Relaxed structures: R-3m CuRhO2(10-14) on P21/m ZrSe3(001)

3 cells of CuRhO2(10-14) on 3 of ZrSe3(001), with [20-2-1] along [1-10]; the film is strained by +0.9% and −1.9% in the plane and +1.2% along its normal. The learned potential PET-MAD placed the film on the substrate, for up to three pairs of terminations. DFT then relaxed up to 6 Å on each side of the interface, with the rest of the substrate held and the rest of the film rigid, and the same atoms of each slab alone.

The interface (30 Cu, 60 O, 30 Rh, 54 Se and 18 Zr atoms), relaxed in r2SCAN+rVV10:
192
Lattice="3.761 5.4177 0 -7.522 5.4177 0 0 0 64" pbc="T T F"
Se -2.828 2.155 7.083
Se 0.933 2.155 7.083
Se -6.58 5.232 7.058
Se -2.819 5.232 7.058
Se 0.942 5.232 7.058
Se -2.828 7.573 7.083
Zr -0.943 0.978 8.703
Zr -4.704 6.396 8.703
Zr -0.943 6.396 8.703
Se -4.701 3.69 9.69
Se -0.94 3.69 9.69
Se -4.701 9.107 9.69
Se -6.583 6.395 10.685
Se -2.822 6.395 10.685
Se 0.939 6.395 10.685
Zr -2.821 3.688 11.672
Zr 0.94 3.688 11.672
Zr -2.821 9.106 11.672
Se -0.94 2.49 13.276
Se -4.701 4.844 13.333
Se -0.94 4.844 13.333
Se 2.821 4.844 13.333
Se -4.701 7.908 13.276
Se -0.94 7.907 13.276
Se -6.582 6.474 16.513
Se -2.821 6.474 16.513
Se 0.94 6.474 16.513
Se -2.821 3.41 16.57
Se 0.94 3.41 16.57
Se -2.821 8.828 16.57
Zr -0.94 2.211 18.174
Zr -4.701 7.629 18.174
Zr -0.94 7.629 18.174
Se -4.701 4.924 19.147
Se -0.94 4.924 19.147
Se 2.821 4.924 19.147
Se -2.821 2.209 20.163
Se 0.94 2.209 20.163
Se -2.821 7.627 20.163
Zr -6.582 4.922 21.136
Zr -2.821 4.922 21.136
Zr 0.94 4.922 21.136
Se -4.701 3.724 22.74
Se -0.94 3.724 22.74
Se -4.701 9.141 22.74
Se -4.701 6.078 22.797
Se -0.94 6.078 22.797
Se 2.821 6.078 22.797
Se -2.821 2.29 25.977
Se 0.94 2.29 25.977
Se -2.821 4.644 26.034
Se 0.94 4.644 26.034
Se -2.821 7.708 25.977
Se -2.821 10.062 26.034
Zr -4.701 3.445 27.639
Zr -0.94 3.445 27.639
Zr -4.701 8.863 27.639
Se -0.945 0.743 28.608
Se -4.723 6.143 28.599
Se -0.933 6.165 28.594
Se -2.829 3.446 29.627
Se 0.936 3.442 29.621
Se -2.816 8.859 29.625
Zr -6.608 6.126 30.598
Zr -2.831 6.154 30.567
Zr 0.948 6.177 30.597
Se -0.919 4.943 32.064
Se -4.763 7.366 32.065
Se 2.812 4.967 32.244
Se -0.947 1.908 32.325
Se -4.666 5.03 32.325
Se -0.981 7.292 32.264
O -3.591 7.845 34.436
O 0.939 3.612 34.592
O -1.583 5.369 34.723
Cu -0.435 2.679 35.426
Rh -2.27 7.041 35.474
Rh -4.778 8.794 35.534
Cu -3.018 4.641 35.579
Rh 0.113 5.036 35.697
Cu -5.938 6.854 36.029
O -1.807 1.91 36.363
O -4.353 3.758 36.375
O -6.963 5.437 36.379
O -0.708 6.537 36.745
O 1.794 4.664 36.752
O -3.185 8.306 36.765
Rh -3.355 2.499 37.582
Rh -5.876 4.284 37.602
Rh 2.858 6.059 37.617
Cu 1.026 3.401 37.82
Cu -3.983 7.033 37.799
Cu -1.475 5.304 37.864
O 0.14 2.065 38.678
O -2.336 3.911 38.676
O -4.846 5.702 38.68
O 1.363 6.645 38.906
O -1.092 8.429 38.889
O -3.625 10.218 38.908
Rh -1.35 2.646 39.926
Rh -3.848 4.452 39.924
Cu 0.506 5.372 39.898
Rh -6.364 6.25 39.925
Cu -1.952 7.138 39.874
Cu -4.478 8.956 39.902
O -0.321 4.098 40.92
O -2.828 5.904 40.92
O -5.335 7.71 40.92
O -0.321 1.421 41.199
O -2.828 3.227 41.199
O -5.336 5.033 41.199
Rh 0.701 2.876 42.202
Rh -1.806 4.682 42.202
Cu 2.579 5.586 42.2
Rh -4.314 6.488 42.202
Cu 0.071 7.392 42.2
Cu -2.436 9.198 42.2
O 1.722 4.332 43.205
O -0.785 6.138 43.205
O -3.293 7.944 43.205
O -0.786 3.461 43.484
O -3.293 5.267 43.484
O -5.8 7.073 43.484
Cu -1.647 2.208 44.486
Cu -4.154 4.014 44.486
Rh 0.237 4.916 44.487
Cu -6.661 5.82 44.486
Rh -2.271 6.722 44.487
Rh -4.778 8.528 44.487
O 1.258 6.372 45.491
O -1.25 8.178 45.491
O -3.757 9.984 45.491
O 1.257 3.695 45.769
O -1.25 5.501 45.769
O -3.757 7.307 45.769
Cu 0.396 2.442 46.771
Cu -2.111 4.248 46.771
Rh 2.279 5.15 46.773
Cu -4.619 6.054 46.771
Rh -0.228 6.956 46.773
Rh -2.735 8.761 46.773
O -0.461 1.188 47.776
O -2.968 2.994 47.776
O -5.475 4.8 47.776
O 0.793 5.735 48.055
O -1.715 7.54 48.055
O -4.222 9.346 48.055
Rh -1.946 1.772 49.058
Rh -4.454 3.578 49.058
Cu -0.068 4.481 49.056
Rh -6.961 5.383 49.058
Cu -2.576 6.287 49.056
Cu -5.083 8.093 49.056
O -0.925 3.228 50.061
O -3.433 5.034 50.061
O -5.94 6.84 50.061
O 2.836 5.968 50.34
O 0.328 7.774 50.34
O -2.179 9.58 50.34
Rh 0.097 2.006 51.343
Rh -2.411 3.811 51.343
Cu 1.974 4.715 51.341
Rh -4.918 5.617 51.343
Cu -0.533 6.521 51.341
Cu -3.04 8.327 51.341
O 1.12 3.457 52.344
O -1.388 5.263 52.344
O -3.895 7.069 52.344
O -1.405 2.565 52.592
O -3.913 4.371 52.592
O -6.42 6.176 52.592
Cu 1.454 6.677 53.516
Cu -1.054 8.483 53.516
Cu -3.561 10.289 53.516
Rh -0.392 3.999 53.652
Rh -2.899 5.805 53.652
Rh -5.407 7.611 53.652
O 0.619 5.432 54.559
O -1.889 7.238 54.559
O -4.396 9.044 54.559
O 0.575 2.697 54.83
O -1.932 4.503 54.83
O -4.439 6.309 54.83
Cu -0.412 1.254 55.284
Cu -2.919 3.06 55.284
Cu -5.426 4.865 55.284
Rh 2.052 4.783 55.907
Rh -0.456 6.588 55.907
Rh -2.963 8.394 55.907
O 0.844 5.748 56.993
O -1.663 7.554 56.993
O -4.17 9.36 56.993

The strained slab of R-3m CuRhO2(10-14) alone (30 Cu, 60 O and 30 Rh atoms), relaxed in r2SCAN+rVV10:
120
Lattice="3.761 5.4177 0 -7.522 5.4177 0 0 0 35.84" pbc="T T F"
O 0.885 3.522 6.905
O -1.624 5.326 6.908
O -4.134 7.132 6.909
Cu -0.476 2.671 7.766
Cu -2.988 4.481 7.771
Cu -5.508 6.296 7.771
Rh 0.074 5.032 7.895
Rh -2.433 6.841 7.891
Rh -4.936 8.65 7.891
O -1.874 1.909 8.594
O -4.385 3.712 8.592
O -6.897 5.508 8.586
O 1.778 4.714 8.949
O -0.731 6.519 8.948
O -3.239 8.32 8.954
Rh -0.893 0.668 9.813
Rh -3.401 2.474 9.812
Rh -5.908 4.278 9.813
Cu 1.005 3.477 10.068
Cu -1.503 5.283 10.069
Cu -4.008 7.084 10.072
O 0.14 2.088 10.891
O -2.368 3.895 10.891
O -4.876 5.699 10.892
O 1.368 6.62 11.112
O -1.138 8.424 11.11
O -3.646 10.23 11.11
Rh -1.369 2.638 12.137
Rh -3.876 4.443 12.137
Cu 0.511 5.34 12.099
Rh -6.383 6.249 12.137
Cu -1.996 7.144 12.097
Cu -4.505 8.951 12.097
O -0.344 4.092 13.132
O -2.851 5.898 13.132
O -5.358 7.704 13.132
O -0.344 1.415 13.41
O -2.851 3.22 13.41
O -5.359 5.026 13.41
Rh 0.678 2.869 14.414
Rh -1.829 4.675 14.414
Cu 2.556 5.579 14.412
Rh -4.337 6.481 14.414
Cu 0.049 7.385 14.412
Cu -2.459 9.191 14.412
O 1.699 4.325 15.417
O -0.808 6.131 15.417
O -3.315 7.937 15.417
O -0.808 3.454 15.696
O -3.316 5.26 15.696
O -5.823 7.066 15.696
Cu -1.669 2.201 16.697
Cu -4.177 4.007 16.697
Rh 0.214 4.909 16.699
Cu -6.684 5.813 16.697
Rh -2.294 6.715 16.699
Rh -4.801 8.521 16.699
O 1.235 6.365 17.702
O -1.273 8.171 17.702
O -3.78 9.977 17.702
O 1.234 3.688 17.981
O -1.273 5.494 17.981
O -3.78 7.3 17.981
Cu 0.373 2.435 18.982
Cu -2.134 4.241 18.982
Rh 2.256 5.143 18.984
Cu -4.641 6.047 18.982
Rh -0.251 6.949 18.984
Rh -2.758 8.755 18.984
O -0.483 1.181 19.987
O -2.991 2.987 19.987
O -5.498 4.793 19.987
O 0.77 5.728 20.266
O -1.737 7.534 20.266
O -4.245 9.339 20.266
Rh -1.969 1.765 21.269
Rh -4.476 3.571 21.269
Cu -0.091 4.475 21.267
Rh -6.984 5.377 21.269
Cu -2.599 6.281 21.267
Cu -5.106 8.086 21.267
O -0.948 3.221 22.272
O -3.455 5.027 22.272
O -5.963 6.833 22.272
O 2.813 5.962 22.551
O 0.305 7.767 22.551
O -2.202 9.573 22.551
Rh 0.074 1.999 23.555
Rh -2.434 3.805 23.555
Cu 1.952 4.708 23.553
Rh -4.941 5.611 23.555
Cu -0.556 6.514 23.553
Cu -3.063 8.32 23.553
O 1.097 3.45 24.555
O -1.411 5.256 24.555
O -3.918 7.062 24.555
O -1.428 2.558 24.803
O -3.935 4.364 24.803
O -6.443 6.17 24.803
Cu 1.431 6.67 25.727
Cu -1.077 8.476 25.727
Cu -3.584 10.282 25.727
Rh -0.415 3.992 25.863
Rh -2.922 5.798 25.863
Rh -5.429 7.604 25.863
O 0.596 5.425 26.771
O -1.911 7.231 26.771
O -4.419 9.037 26.771
O 0.553 2.69 27.042
O -1.955 4.496 27.042
O -4.462 6.302 27.042
Cu -0.434 1.247 27.496
Cu -2.942 3.053 27.496
Cu -5.449 4.859 27.496
Rh 2.029 4.776 28.118
Rh -0.478 6.582 28.118
Rh -2.986 8.387 28.118
O 0.822 5.742 29.204
O -1.686 7.547 29.204
O -4.193 9.353 29.204
